Relaxed surfaces of YSI (Pmmn)

Miller indices refer to the conventional cell with roughly a = 5.3 Å, b = 4.1 Å, c = 9.1 Å. A slab's termination, or an adsorbate's site, needn't be the most stable one. Unless it was free, the lattice is the bulk crystal's, which may come from another functional.

A (001) slab (4 I, 4 S and 4 Y atoms), relaxed in r2SCAN+rVV10:
12
Lattice="4.1284 0 0 0 5.3042 0 0 0 30.6502" pbc="T T F"
I 1.032 1.326 7.339
Y 3.096 1.326 9.555
S 3.096 3.978 10.038
S 1.032 1.326 11.351
Y 1.032 3.978 11.833
I 3.096 3.978 14.042
I 1.032 1.326 16.608
Y 3.096 1.326 18.818
S 3.096 3.978 19.3
S 1.032 1.326 20.612
Y 1.032 3.978 21.095
I 3.096 3.978 23.311

A (001) slab (6 I, 6 S and 6 Y atoms), relaxed in r2SCAN+rVV10 with the first 6 atoms held:
18
Lattice="4.1284 0 0 0 5.3042 0 0 0 39.4469" pbc="T T F"
I 1.032 1.326 16.447
Y 3.096 1.326 18.624
S 3.096 3.978 19.051
S 1.032 1.326 20.396
Y 1.032 3.978 20.822
I 3.096 3.978 23
I 1.032 1.326 7.16
Y 3.096 1.326 9.378
S 3.096 3.978 9.87
S 1.032 1.326 11.173
Y 1.032 3.978 11.662
I 3.096 3.978 13.877
I 1.032 1.326 25.57
Y 3.096 1.326 27.785
S 3.096 3.978 28.274
S 1.032 1.326 29.577
Y 1.032 3.978 30.069
I 3.096 3.978 32.287
